Relaxed point defects in Sc7Ir8K15O30 (Cm)

Each is one defect in a periodic cell, named by the atoms that it adds and removes. Nearby atoms may have rearranged, and its site needn't be the most stable one. Unless it was free, the lattice is the bulk crystal's, which may come from another functional.

One O vacancy (Ir24K45O89Sc21, charge +2), loosely relaxed in r2SCAN:
179
Lattice="0 -9.6895 0 11.9687 -4.8447 0.0016 -4.3729 0 20.7879" pbc="T T T"
Sc 0.041 -9.69 0.004
Sc 0.04 -6.459 0.006
Sc 0.041 -3.228 0.006
O 5.089 -11.305 0.513
O 5.088 -8.073 0.513
O 5.092 -4.845 0.511
O 1.183 -8.075 0.839
O 1.183 -4.844 0.841
O 1.185 -1.615 0.839
K 9.072 -12.919 1.172
K 9.072 -9.689 1.17
K 9.071 -6.46 1.171
Ir 6.072 -9.688 1.385
Ir 6.071 -6.46 1.386
Ir 6.072 -3.229 1.386
O 11.06 -11.304 1.938
O 11.06 -8.074 1.938
O 11.059 -4.845 1.937
O 7.091 -11.303 2.253
O 7.091 -8.074 2.252
O 7.093 -4.844 2.251
K 3.366 -8.075 2.528
K 3.368 -4.845 2.529
K 3.368 -1.614 2.527
Sc 0.258 -8.076 2.766
Sc 0.258 -4.844 2.768
Sc 0.26 -1.613 2.766
O 5.304 -9.689 3.32
O 5.303 -6.46 3.321
O 5.303 -3.229 3.321
O 1.398 -9.689 3.617
O 1.397 -6.462 3.617
O 1.398 -3.228 3.617
K 9.28 -11.302 3.946
K 9.281 -8.076 3.946
K 9.281 -4.845 3.945
Ir 6.286 -11.304 4.196
Ir 6.287 -8.074 4.196
Ir 6.287 -4.845 4.196
O -0.697 -8.074 4.71
O -0.696 -4.844 4.713
O -0.695 -1.614 4.71
O 7.305 -12.919 5.077
O 7.305 -9.689 5.078
O 7.305 -6.459 5.077
K 3.58 -9.689 5.312
K 3.579 -6.461 5.314
K 3.579 -3.228 5.312
Sc 0.465 -9.687 5.529
Sc 0.464 -6.464 5.525
Sc 0.464 -3.226 5.525
O 5.514 -11.304 6.137
O 5.514 -8.074 6.136
O 5.513 -4.844 6.134
O 1.614 -8.079 6.4
O 1.612 -4.845 6.383
O 1.613 -1.609 6.4
K 9.49 -12.92 6.728
K 9.492 -9.69 6.738
K 9.49 -6.459 6.729
Ir 6.49 -9.689 7.017
Ir 6.489 -6.458 7.014
Ir 6.49 -3.23 7.015
O -0.488 -9.689 7.477
O -0.486 -6.466 7.485
O -0.486 -3.224 7.485
O 7.508 -11.304 7.89
O 7.508 -8.074 7.89
O 7.507 -4.844 7.89
K 3.8 -11.3 8.104
K 3.801 -8.078 8.104
K 3.807 -4.844 8.096
Sc 0.688 -8.08 8.291
Sc 0.694 -4.845 8.268
Sc 0.686 -1.608 8.292
O 5.709 -9.689 8.962
O 5.712 -6.46 8.96
O 5.711 -3.228 8.96
O 1.827 -6.459 9.108
O 1.825 -3.231 9.108
O 1.774 -9.69 9.179
K 9.742 -11.312 9.518
K 9.742 -8.067 9.517
K 9.741 -4.844 9.512
Ir 6.711 -11.303 9.819
Ir 6.712 -8.075 9.819
Ir 6.71 -4.844 9.819
O -0.244 -4.845 10.211
O -0.233 -8.109 10.267
O -0.235 -1.582 10.266
O 7.829 -12.919 10.563
O 7.832 -9.689 10.561
O 7.829 -6.458 10.563
K 3.861 -9.688 10.841
K 3.866 -6.452 10.84
K 3.867 -3.238 10.839
Ir 0.827 -6.463 10.98
Ir 0.827 -3.226 10.981
Ir 0.794 -9.692 11.164
O 5.769 -11.304 11.727
O 5.769 -8.074 11.728
O 5.77 -4.845 11.73
O 1.869 -11.309 11.846
O 1.867 -8.071 11.845
O 1.84 -4.845 11.839
K -1.936 -8.089 12.241
K -1.912 -4.845 12.235
K -1.937 -1.602 12.241
Sc 6.936 -12.918 12.524
Sc 6.943 -9.69 12.523
Sc 6.936 -6.46 12.524
O 0.027 -6.497 12.891
O 0.027 -3.191 12.892
O 8.105 -11.306 13.314
O 8.104 -8.073 13.314
O 8.102 -4.844 13.319
K 3.993 -4.844 13.646
K 4.014 -11.316 13.651
Ir 0.982 -11.183 13.692
Ir 0.982 -8.195 13.691
K 4.013 -8.062 13.653
Ir 0.993 -4.844 13.758
O 6.005 -12.92 14.431
O 6.008 -9.689 14.43
O 6.004 -6.459 14.431
O 2.052 -9.689 14.615
O 1.987 -6.478 14.601
O 1.988 -3.212 14.601
K -1.72 -9.688 14.992
K -1.683 -6.472 14.963
K -1.683 -3.218 14.962
Sc 7.187 -11.303 15.277
Sc 7.186 -8.075 15.277
Sc 7.169 -4.846 15.279
O 0.262 -8.11 15.662
O 0.225 -4.844 15.694
O 0.261 -1.579 15.662
O 8.326 -12.921 16.084
O 8.332 -9.689 16.082
O 8.327 -6.458 16.084
K 4.261 -9.691 16.424
K 4.235 -6.456 16.418
K 4.237 -3.231 16.417
Ir 1.221 -6.468 16.544
Ir 1.22 -3.22 16.544
Ir 1.249 -9.69 16.558
O 6.239 -11.304 17.188
O 6.237 -8.074 17.187
O 6.231 -4.845 17.19
O 2.265 -11.309 17.409
O 2.264 -8.07 17.409
O 2.238 -4.844 17.401
K -1.458 -8.07 17.741
K -1.461 -4.844 17.745
K -1.458 -1.619 17.74
Sc 7.409 -12.92 18.035
Sc 7.413 -9.687 18.035
Sc 7.409 -6.461 18.035
O 0.482 -9.689 18.484
O 0.479 -6.463 18.496
O 0.479 -3.226 18.495
O -3.412 -9.69 18.851
O -3.414 -6.46 18.853
O -3.412 -3.228 18.854
K 4.476 -11.305 19.189
K 4.475 -8.074 19.188
K 4.471 -4.844 19.188
Ir 1.471 -11.304 19.359
Ir 1.471 -8.075 19.36
Ir 1.466 -4.845 19.356
O 6.464 -12.92 19.955
O 6.466 -9.689 19.954
O 6.463 -6.459 19.954
O 2.495 -9.689 20.227
O 2.488 -6.459 20.225
O 2.487 -3.23 20.225
K -1.225 -9.69 20.526
K -1.229 -6.458 20.53
K -1.227 -3.23 20.53

One O vacancy (Ir24K45O89Sc21, charge +1, atomic moments summing to 1 μB), loosely relaxed in r2SCAN:
179
Lattice="0 -9.6895 0 11.9687 -4.8447 0.0016 -4.3729 0 20.7879" pbc="T T T"
Sc 0.04 -9.69 0.005
Sc 0.039 -6.459 0.006
Sc 0.04 -3.228 0.007
O 5.083 -11.304 0.513
O 5.083 -8.074 0.513
O 5.084 -4.845 0.512
O 1.183 -8.075 0.839
O 1.182 -4.844 0.841
O 1.184 -1.615 0.84
K 9.063 -12.919 1.175
K 9.062 -9.69 1.173
K 9.063 -6.46 1.174
Ir 6.069 -9.689 1.387
Ir 6.069 -6.459 1.386
Ir 6.069 -3.23 1.385
O 11.058 -11.304 1.938
O 11.058 -8.074 1.938
O 11.057 -4.845 1.937
O 7.093 -11.304 2.256
O 7.094 -8.074 2.256
O 7.094 -4.844 2.255
K 3.374 -8.074 2.53
K 3.375 -4.845 2.531
K 3.375 -1.615 2.529
Sc 0.258 -8.076 2.768
Sc 0.258 -4.844 2.77
Sc 0.259 -1.613 2.768
O 5.303 -9.689 3.326
O 5.304 -6.46 3.326
O 5.304 -3.23 3.326
O 1.399 -9.689 3.613
O 1.398 -6.461 3.615
O 1.398 -3.228 3.615
K 9.278 -4.845 3.95
K 9.278 -11.303 3.951
K 9.279 -8.077 3.951
Ir 6.287 -11.304 4.202
Ir 6.288 -8.074 4.202
Ir 6.288 -4.845 4.201
O -0.698 -8.074 4.707
O -0.697 -4.845 4.711
O -0.696 -1.615 4.707
O 7.309 -12.919 5.079
O 7.309 -9.689 5.08
O 7.31 -6.46 5.079
K 3.587 -9.689 5.318
K 3.586 -6.462 5.32
K 3.586 -3.228 5.318
Sc 0.465 -9.688 5.533
Sc 0.465 -6.464 5.529
Sc 0.465 -3.227 5.529
O 5.515 -11.304 6.14
O 5.516 -8.074 6.14
O 5.516 -4.844 6.137
O 1.615 -8.08 6.393
O 1.614 -4.845 6.375
O 1.614 -1.609 6.392
K 9.486 -12.92 6.734
K 9.488 -9.69 6.744
K 9.486 -6.459 6.735
Ir 6.495 -9.689 7.022
Ir 6.495 -6.459 7.021
Ir 6.494 -3.229 7.021
O -0.488 -9.689 7.47
O -0.486 -6.466 7.479
O -0.486 -3.224 7.48
O 7.518 -11.304 7.895
O 7.518 -8.074 7.895
O 7.518 -4.844 7.895
K 3.808 -11.299 8.104
K 3.81 -8.08 8.105
K 3.816 -4.844 8.096
Sc 0.689 -8.079 8.295
Sc 0.697 -4.845 8.271
Sc 0.688 -1.61 8.295
O 5.704 -9.689 8.964
O 5.705 -6.46 8.963
O 5.705 -3.228 8.963
O 1.833 -6.459 9.095
O 1.832 -3.23 9.095
O 1.778 -9.689 9.17
K 9.732 -11.312 9.516
K 9.732 -8.066 9.515
K 9.729 -4.843 9.51
Ir 6.707 -11.303 9.823
Ir 6.707 -8.075 9.823
Ir 6.706 -4.844 9.822
O -0.252 -4.845 10.195
O -0.244 -8.109 10.251
O -0.244 -1.581 10.251
O 7.833 -12.919 10.573
O 7.837 -9.689 10.571
O 7.833 -6.458 10.573
K 3.864 -9.688 10.841
K 3.869 -6.452 10.838
K 3.869 -3.237 10.838
Ir 0.824 -6.464 10.973
Ir 0.824 -3.225 10.972
Ir 0.789 -9.689 11.167
O 5.765 -11.304 11.743
O 5.765 -8.074 11.744
O 5.767 -4.844 11.745
O 1.871 -11.306 11.84
O 1.871 -8.073 11.84
O 1.843 -4.845 11.831
K -1.936 -8.088 12.235
K -1.911 -4.844 12.227
K -1.937 -1.601 12.234
Sc 6.936 -12.918 12.517
Sc 6.941 -9.69 12.516
Sc 6.935 -6.46 12.517
O 0.021 -6.499 12.885
O 0.022 -3.19 12.885
O 8.105 -11.305 13.32
O 8.104 -8.073 13.32
O 8.103 -4.844 13.325
K 3.991 -4.845 13.648
K 4.014 -11.315 13.653
Ir 0.974 -11.174 13.683
Ir 0.974 -8.204 13.682
K 4.014 -8.064 13.655
Ir 0.988 -4.845 13.749
O 6.007 -12.92 14.438
O 6.01 -9.689 14.437
O 6.006 -6.459 14.438
O 2.056 -9.689 14.61
O 1.984 -6.481 14.593
O 1.984 -3.208 14.593
K -1.716 -9.688 14.985
K -1.68 -6.472 14.956
K -1.681 -3.218 14.956
Sc 7.188 -11.302 15.274
Sc 7.187 -8.075 15.274
Sc 7.172 -4.845 15.276
O 0.254 -8.108 15.66
O 0.224 -4.844 15.688
O 0.253 -1.581 15.66
O 8.328 -12.92 16.09
O 8.333 -9.689 16.088
O 8.328 -6.459 16.09
K 4.258 -9.691 16.425
K 4.233 -6.456 16.415
K 4.234 -3.232 16.414
Ir 1.22 -6.468 16.538
Ir 1.22 -3.22 16.538
Ir 1.248 -9.69 16.554
O 6.238 -11.304 17.192
O 6.237 -8.074 17.191
O 6.232 -4.845 17.194
O 2.268 -11.31 17.408
O 2.267 -8.069 17.408
O 2.24 -4.844 17.398
K -1.452 -8.072 17.738
K -1.456 -4.843 17.741
K -1.452 -1.618 17.738
Sc 7.409 -12.919 18.034
Sc 7.412 -9.687 18.033
Sc 7.409 -6.46 18.034
O 0.483 -9.689 18.485
O 0.478 -6.462 18.49
O 0.478 -3.227 18.49
O -3.412 -9.69 18.854
O -3.414 -6.46 18.855
O -3.413 -3.229 18.856
K 4.47 -11.306 19.189
K 4.469 -8.074 19.189
K 4.465 -4.844 19.188
Ir 1.471 -11.305 19.36
Ir 1.471 -8.073 19.361
Ir 1.466 -4.844 19.357
O 6.463 -12.92 19.958
O 6.464 -9.688 19.956
O 6.462 -6.459 19.957
O 2.498 -9.689 20.227
O 2.495 -6.458 20.225
O 2.494 -3.23 20.225
K -1.219 -9.69 20.525
K -1.222 -6.459 20.527
K -1.221 -3.229 20.528

One Ir vacancy (Ir23K45O90Sc21, charge -3), loosely relaxed in r2SCAN:
179
Lattice="0 -9.6895 0 11.9687 -4.8447 0.0016 -4.3729 0 20.7879" pbc="T T T"
O 5.024 -11.305 0.592
O 5.025 -8.074 0.592
O 5.029 -4.844 0.586
O 1.134 -8.075 0.781
O 1.133 -4.846 0.774
O 1.133 -1.613 0.78
K 9.022 -12.921 1.156
K 9.02 -9.69 1.155
K 9.023 -6.457 1.156
Ir 6.025 -9.69 1.449
Ir 6.03 -6.459 1.442
Ir 6.03 -3.23 1.442
O 10.994 -11.306 1.874
O 10.994 -8.073 1.874
O 10.996 -4.844 1.878
O 7.066 -11.304 2.292
O 7.066 -8.076 2.292
O 7.072 -4.844 2.285
K 3.331 -8.079 2.617
K 3.334 -4.845 2.599
K 3.331 -1.61 2.616
Sc 0.215 -8.073 2.726
Sc 0.216 -4.845 2.718
Sc 0.214 -1.616 2.725
O 5.265 -9.689 3.397
O 5.275 -6.458 3.385
O 5.275 -3.232 3.385
O 1.362 -9.69 3.507
O 1.369 -6.452 3.495
O 1.368 -3.237 3.495
K 9.267 -11.305 3.933
K 9.268 -8.074 3.933
K 9.273 -4.844 3.945
Ir 6.276 -11.304 4.245
Ir 6.277 -8.074 4.246
Ir 6.286 -4.845 4.239
O -0.736 -8.07 4.613
O -0.729 -4.845 4.604
O -0.735 -1.618 4.613
O 7.329 -12.918 5.074
O 7.319 -9.69 5.08
O 7.33 -6.461 5.074
K 3.603 -6.469 5.408
K 3.602 -3.219 5.407
Sc 0.47 -9.688 5.484
K 3.577 -9.689 5.493
Sc 0.473 -6.452 5.482
Sc 0.472 -3.237 5.483
O 5.541 -11.307 6.192
O 5.54 -8.071 6.192
O 1.607 -8.036 6.183
O 5.548 -4.844 6.178
O 1.605 -1.651 6.183
O 1.652 -4.844 6.264
K 9.539 -12.905 6.726
K 9.532 -9.688 6.693
K 9.54 -6.472 6.725
Ir 6.554 -12.921 7.04
Ir 6.554 -6.458 7.039
Ir 6.542 -9.689 7.052
O -0.498 -9.688 7.339
O -0.453 -6.424 7.338
O -0.452 -3.263 7.34
O 7.591 -11.303 7.873
O 7.592 -8.075 7.873
O 7.61 -4.845 7.874
Sc 0.734 -8.084 8.241
K 3.869 -4.845 8.158
Sc 0.735 -1.601 8.242
K 3.917 -11.275 8.288
K 3.919 -8.103 8.289
Sc 0.722 -4.845 8.264
O 1.952 -9.687 8.558
O 5.809 -9.689 9.005
O 5.808 -6.45 8.977
O 5.807 -3.24 8.978
O 1.886 -6.437 9.055
O 1.885 -3.252 9.055
K 9.78 -11.28 9.426
K 9.78 -8.1 9.427
K 9.871 -4.845 9.48
Ir 6.806 -11.306 9.829
Ir 6.806 -8.072 9.829
Ir 6.823 -4.845 9.825
O -0.263 -7.951 9.999
O -0.263 -1.737 9.999
O -0.287 -4.846 10.069
O 7.952 -12.924 10.573
O 7.931 -9.689 10.577
O 7.953 -6.455 10.573
K 3.937 -6.495 10.834
K 3.937 -3.197 10.834
K 1.417 -9.688 11.023
Ir 0.87 -6.428 10.979
Ir 0.867 -3.262 10.98
O 5.877 -11.322 11.725
O 5.878 -8.057 11.726
O 5.868 -4.845 11.728
O 1.874 -4.845 11.891
K -1.726 -8.105 12.143
O 2.098 -7.623 12.112
O 2.098 -2.067 12.112
K -1.726 -1.584 12.144
K -1.841 -4.847 12.167
Sc 7.039 -12.918 12.481
Sc 6.967 -9.69 12.453
Sc 7.039 -6.46 12.481
O 0.054 -6.437 12.93
O 0.054 -3.254 12.931
O -0.01 -9.688 13.132
O 8.167 -11.305 13.335
O 8.167 -8.074 13.335
O 8.165 -4.844 13.345
K 4.062 -11.23 13.555
K 4.062 -8.15 13.554
K 4.008 -4.846 13.552
Ir 1.057 -8.045 13.837
Ir 1.045 -4.846 13.813
Ir 1.054 -1.643 13.837
O 6.054 -12.918 14.412
O 6.072 -9.69 14.426
O 6.054 -6.461 14.413
O 2.061 -9.689 14.734
O 2.076 -6.425 14.732
O 2.075 -3.264 14.731
K -1.64 -6.477 14.941
K -1.641 -3.213 14.941
K -1.689 -9.688 15.027
Sc 7.213 -11.303 15.221
Sc 7.213 -8.077 15.221
Sc 7.193 -4.845 15.225
O 0.222 -8.092 15.797
O 0.237 -4.844 15.767
O 0.222 -1.596 15.796
O 8.323 -12.916 16.11
O 8.343 -9.69 16.103
O 8.323 -6.463 16.109
K 4.223 -6.468 16.337
K 4.223 -3.221 16.336
K 4.225 -9.689 16.355
Ir 1.226 -9.689 16.644
Ir 1.224 -6.459 16.633
Ir 1.224 -3.229 16.632
O 6.214 -11.3 17.168
O 6.214 -8.077 17.168
O 6.207 -4.845 17.166
O 2.261 -11.311 17.514
O 2.26 -8.067 17.514
O 2.257 -4.844 17.504
K -1.481 -8.071 17.78
K -1.474 -4.845 17.756
K -1.481 -1.616 17.779
Sc 7.373 -12.918 17.989
Sc 7.379 -9.688 17.988
Sc 7.375 -6.461 17.989
O 0.437 -9.689 18.589
O 0.435 -6.46 18.582
O 0.434 -3.228 18.582
O -3.454 -9.689 18.84
O -3.452 -6.46 18.84
O -3.451 -3.229 18.84
K 4.424 -4.844 19.145
K 4.426 -11.304 19.151
K 4.427 -8.075 19.152
Ir 1.432 -11.306 19.439
Ir 1.432 -8.072 19.439
Ir 1.432 -4.844 19.434
O 6.4 -12.919 19.922
O 6.404 -9.69 19.921
O 6.402 -6.459 19.922
O 2.466 -9.689 20.299
O 2.47 -6.458 20.293
O 2.469 -3.231 20.293
K -1.276 -9.689 20.584
K -1.276 -6.46 20.579
K -1.277 -3.23 20.58
Sc 7.58 -11.306 20.752
Sc 7.58 -8.074 20.752
Sc 7.58 -4.843 20.753

One Ir vacancy (Ir23K45O90Sc21, charge -2, atomic moments summing to 0.9 μB), loosely relaxed in r2SCAN:
179
Lattice="0 -9.6895 0 11.9687 -4.8447 0.0016 -4.3729 0 20.7879" pbc="T T T"
O 5.03 -11.305 0.582
O 5.031 -8.074 0.582
O 5.033 -4.845 0.578
O 1.142 -8.075 0.784
O 1.14 -4.845 0.777
O 1.141 -1.613 0.784
K 9.027 -12.921 1.157
K 9.027 -9.69 1.157
K 9.028 -6.457 1.158
Ir 6.029 -9.689 1.441
Ir 6.034 -6.458 1.435
Ir 6.034 -3.231 1.436
O 11.005 -11.307 1.877
O 11.006 -8.073 1.877
O 11.008 -4.843 1.881
O 7.067 -11.304 2.288
O 7.068 -8.075 2.288
O 7.074 -4.844 2.282
K 3.338 -8.079 2.609
K 3.339 -4.845 2.593
K 3.338 -1.611 2.608
Sc 0.222 -8.074 2.726
Sc 0.223 -4.845 2.72
Sc 0.221 -1.615 2.725
O 5.27 -9.689 3.389
O 5.279 -6.458 3.378
O 5.279 -3.231 3.378
O 1.368 -9.69 3.522
O 1.374 -6.453 3.507
O 1.373 -3.236 3.507
K 9.268 -11.306 3.93
K 9.269 -8.073 3.929
K 9.273 -4.844 3.942
Ir 6.277 -11.304 4.242
Ir 6.278 -8.075 4.242
Ir 6.285 -4.845 4.235
O -0.727 -8.072 4.622
O -0.72 -4.845 4.611
O -0.726 -1.617 4.622
O 7.326 -12.918 5.075
O 7.317 -9.69 5.08
O 7.327 -6.46 5.075
K 3.602 -6.468 5.397
K 3.602 -3.22 5.397
Sc 0.472 -9.688 5.483
K 3.578 -9.689 5.474
Sc 0.473 -6.456 5.478
Sc 0.473 -3.234 5.479
O 5.537 -11.307 6.187
O 5.537 -8.07 6.187
O 1.606 -8.036 6.205
O 5.545 -4.844 6.175
O 1.605 -1.653 6.206
O 1.653 -4.845 6.284
K 9.531 -12.906 6.72
K 9.525 -9.688 6.685
K 9.533 -6.471 6.719
Ir 6.548 -12.92 7.037
Ir 6.536 -9.689 7.048
Ir 6.549 -6.457 7.037
O -0.452 -6.424 7.348
O -0.498 -9.688 7.359
O -0.45 -3.263 7.35
O 7.584 -11.302 7.874
O 7.585 -8.076 7.874
O 7.604 -4.844 7.878
Sc 0.733 -8.086 8.231
Sc 0.72 -4.845 8.237
K 3.867 -4.845 8.153
Sc 0.733 -1.599 8.232
K 3.911 -11.275 8.268
K 3.913 -8.102 8.268
O 1.945 -9.687 8.576
O 5.801 -9.689 9.005
O 5.8 -6.45 8.978
O 5.8 -3.239 8.978
O 1.873 -6.434 9.086
O 1.872 -3.254 9.085
K 9.772 -11.274 9.418
K 9.772 -8.104 9.418
K 9.866 -4.844 9.483
Ir 6.8 -11.305 9.827
Ir 6.8 -8.073 9.828
Ir 6.815 -4.844 9.825
O -0.253 -7.929 10.029
O -0.253 -1.76 10.029
O -0.269 -4.845 10.081
O 7.951 -12.924 10.572
O 7.929 -9.689 10.574
O 7.951 -6.454 10.572
K 3.941 -6.502 10.83
K 3.941 -3.186 10.83
K 1.414 -9.689 11.003
Ir 0.868 -6.419 10.991
Ir 0.868 -3.27 10.991
O 5.868 -11.32 11.726
O 5.869 -8.059 11.727
O 5.855 -4.844 11.731
O 1.882 -4.845 11.913
O 2.055 -7.627 12.123
O 2.054 -2.061 12.122
K -1.759 -8.104 12.155
K -1.862 -4.846 12.169
K -1.759 -1.586 12.155
Sc 6.965 -9.69 12.45
Sc 7.032 -12.918 12.477
Sc 7.032 -6.46 12.478
O 0.04 -6.44 12.946
O 0.041 -3.249 12.946
O 0.035 -9.689 13.179
O 8.167 -11.308 13.33
O 8.167 -8.071 13.33
O 8.167 -4.844 13.34
K 4.079 -11.239 13.554
K 4.079 -8.141 13.554
K 4.017 -4.845 13.568
Ir 1.06 -8.047 13.828
Ir 1.038 -4.845 13.822
Ir 1.059 -1.641 13.828
O 6.045 -12.917 14.411
O 6.065 -9.69 14.422
O 6.045 -6.462 14.411
O 2.08 -9.689 14.714
O 2.06 -6.436 14.715
O 2.059 -3.253 14.715
K -1.722 -9.69 15.045
K -1.662 -6.47 14.959
K -1.663 -3.221 14.959
Sc 7.209 -11.303 15.223
Sc 7.209 -8.077 15.223
Sc 7.182 -4.846 15.227
O 0.234 -8.097 15.77
O 0.231 -4.845 15.767
O 0.234 -1.592 15.77
O 8.325 -12.918 16.101
O 8.344 -9.69 16.096
O 8.325 -6.462 16.101
K 4.227 -6.469 16.349
K 4.227 -3.221 16.348
K 4.24 -9.689 16.369
Ir 1.235 -9.69 16.635
Ir 1.223 -6.459 16.63
Ir 1.223 -3.23 16.63
O 6.217 -11.302 17.165
O 6.217 -8.076 17.165
O 6.208 -4.845 17.162
O 2.261 -11.31 17.5
O 2.261 -8.069 17.5
O 2.25 -4.844 17.493
K -1.478 -8.069 17.781
K -1.478 -4.846 17.769
K -1.478 -1.619 17.781
Sc 7.378 -12.918 17.992
Sc 7.384 -9.688 17.992
Sc 7.38 -6.461 17.992
O 0.446 -9.689 18.569
O 0.442 -6.461 18.572
O 0.441 -3.228 18.571
O -3.446 -9.689 18.834
O -3.446 -6.461 18.836
O -3.444 -3.228 18.835
K 4.433 -11.304 19.158
K 4.434 -8.075 19.159
K 4.43 -4.844 19.152
Ir 1.436 -11.304 19.434
Ir 1.437 -8.074 19.434
Ir 1.435 -4.845 19.432
O 6.41 -12.92 19.919
O 6.414 -9.689 19.919
O 6.412 -6.458 19.919
O 2.47 -9.689 20.29
O 2.472 -6.459 20.284
O 2.471 -3.23 20.284
K -1.268 -9.689 20.577
K -1.27 -6.46 20.579
K -1.271 -3.23 20.58
Sc 7.587 -11.306 20.754
Sc 7.589 -8.073 20.754
Sc 7.588 -4.843 20.754

One interstitial O atom (Ir24K45O91Sc21, charge -2), loosely relaxed in r2SCAN:
181
Lattice="0 -9.6895 0 11.9687 -4.8447 0.0016 -4.3729 0 20.7879" pbc="T T T"
Sc 11.521 -8.073 0.044
O 9.672 -8.073 0.205
O 5.022 -11.317 0.519
O 5.033 -8.074 0.532
O 5.022 -4.833 0.519
O 1.231 -8.075 0.854
O 1.135 -4.888 0.871
O 1.135 -1.572 0.871
K 9.07 -12.92 1.15
K 8.961 -9.93 1.298
K 8.96 -6.222 1.303
Ir 6.009 -9.69 1.404
Ir 6.009 -6.46 1.407
Ir 6.004 -3.23 1.407
O 11.084 -11.345 1.967
O 11.082 -4.803 1.966
O 11.191 -8.073 2.225
O 7.01 -11.325 2.286
O 7.019 -8.075 2.279
O 7.011 -4.824 2.286
K 3.354 -8.075 2.547
K 3.352 -4.85 2.534
K 3.353 -1.61 2.534
Sc 0.276 -8.076 2.754
Sc 0.293 -4.842 2.764
Sc 0.292 -1.614 2.763
O 5.264 -9.692 3.365
O 5.261 -6.457 3.366
O 5.255 -3.23 3.364
O 1.431 -9.671 3.663
O 1.43 -6.479 3.663
O 1.491 -3.228 3.69
K 9.273 -8.077 3.884
K 9.288 -11.309 3.967
K 9.288 -4.839 3.968
Ir 6.258 -11.308 4.223
Ir 6.261 -8.073 4.215
Ir 6.258 -4.844 4.221
O -0.706 -8.074 4.732
O -0.696 -4.86 4.756
O -0.697 -1.598 4.756
O 7.304 -12.92 5.084
O 7.301 -9.691 5.08
O 7.303 -6.459 5.08
K 3.576 -9.689 5.346
K 3.575 -6.461 5.347
K 3.582 -3.23 5.36
Sc 0.469 -9.688 5.524
Sc 0.468 -6.461 5.525
Sc 0.471 -3.229 5.516
O 5.513 -11.303 6.169
O 5.513 -8.075 6.168
O 5.514 -4.846 6.169
O 1.627 -8.074 6.402
O 1.627 -4.849 6.399
O 1.627 -1.61 6.399
K 9.498 -12.919 6.747
K 9.498 -9.679 6.732
K 9.498 -6.47 6.732
Ir 6.502 -9.69 7.03
Ir 6.503 -6.46 7.029
Ir 6.502 -3.23 7.031
O -0.488 -9.687 7.484
O -0.488 -6.461 7.484
O -0.482 -3.23 7.484
O 7.539 -11.305 7.892
O 7.537 -8.075 7.894
O 7.539 -4.845 7.892
K 3.812 -11.303 8.113
K 3.813 -8.074 8.114
K 3.813 -4.847 8.113
Sc 0.694 -8.075 8.282
Sc 0.693 -4.845 8.279
Sc 0.693 -1.615 8.279
O 5.704 -9.689 8.967
O 5.705 -6.46 8.967
O 5.703 -3.23 8.967
O 1.841 -9.689 9.097
O 1.841 -6.46 9.097
O 1.842 -3.23 9.095
K 9.733 -11.304 9.508
K 9.733 -8.074 9.506
K 9.732 -4.845 9.508
Ir 6.714 -11.305 9.818
Ir 6.715 -8.075 9.82
Ir 6.714 -4.844 9.819
O -0.272 -8.075 10.183
O -0.27 -4.845 10.181
O -0.269 -1.615 10.181
O 7.851 -12.919 10.556
O 7.852 -9.69 10.556
O 7.851 -6.459 10.556
K 3.858 -3.23 10.849
K 3.858 -9.688 10.851
K 3.858 -6.459 10.85
Ir 0.819 -9.689 10.97
Ir 0.818 -6.46 10.971
Ir 0.819 -3.23 10.969
O 5.766 -11.303 11.732
O 5.767 -8.074 11.735
O 5.767 -4.845 11.733
O 1.857 -11.304 11.829
O 1.858 -8.074 11.829
O 1.857 -4.845 11.83
K -1.897 -8.075 12.224
K -1.896 -4.845 12.224
K -1.896 -1.614 12.222
Sc 6.953 -12.918 12.496
Sc 6.955 -9.689 12.497
Sc 6.956 -6.459 12.498
O 0.03 -9.69 12.903
O 0.03 -6.459 12.903
O 0.032 -3.23 12.902
O 8.127 -11.307 13.273
O 8.13 -8.074 13.267
O 8.127 -4.84 13.273
K 4.022 -11.307 13.641
K 4.024 -8.074 13.644
K 4.022 -4.84 13.641
Ir 1.03 -8.074 13.762
Ir 1.031 -4.844 13.766
Ir 1.031 -1.616 13.765
O 6.019 -12.918 14.399
O 6.024 -9.691 14.399
O 6.024 -6.458 14.399
O 2.058 -9.689 14.63
O 2.059 -6.46 14.63
O 2.063 -3.23 14.629
K -1.662 -9.69 14.961
K -1.662 -6.46 14.96
K -1.661 -3.229 14.956
Sc 7.211 -11.307 15.252
Sc 7.219 -8.075 15.251
Sc 7.21 -4.841 15.251
O 0.259 -8.075 15.696
O 0.261 -4.835 15.702
O 0.263 -1.623 15.702
O 8.361 -12.919 16.03
O 8.38 -9.702 16.003
O 8.378 -6.447 16.003
K 4.27 -9.706 16.386
K 4.27 -6.443 16.386
K 4.266 -3.229 16.423
Ir 1.241 -9.695 16.574
Ir 1.241 -6.453 16.572
Ir 1.253 -3.23 16.581
O 6.258 -11.321 17.124
O 6.275 -8.075 17.098
O 6.258 -4.827 17.124
O 2.278 -11.301 17.444
O 2.226 -8.074 17.424
O 2.278 -4.848 17.443
K -1.433 -8.074 17.72
K -1.44 -4.835 17.736
K -1.44 -1.623 17.735
Sc 7.439 -12.919 18.021
Sc 7.469 -9.697 18.012
Sc 7.467 -6.453 18.012
O 0.463 -9.697 18.502
O 0.465 -6.451 18.502
O 0.464 -3.229 18.507
O -3.326 -9.646 18.788
O -3.325 -6.503 18.788
O -3.438 -3.229 18.765
K 4.365 -8.073 18.919
K 4.477 -11.262 19.193
K 4.476 -4.886 19.194
Ir 1.444 -11.306 19.385
Ir 1.436 -8.076 19.389
Ir 1.444 -4.841 19.384
O 6.566 -9.916 19.789
O 6.565 -6.233 19.788
O 6.478 -12.92 19.924
O 2.431 -9.696 20.259
O 2.428 -6.453 20.26
O 2.465 -3.229 20.266
K -1.238 -9.694 20.523
K -1.238 -6.456 20.522
K -1.474 -3.23 20.547
Sc -4.301 -9.69 20.771
Sc -4.299 -6.459 20.772
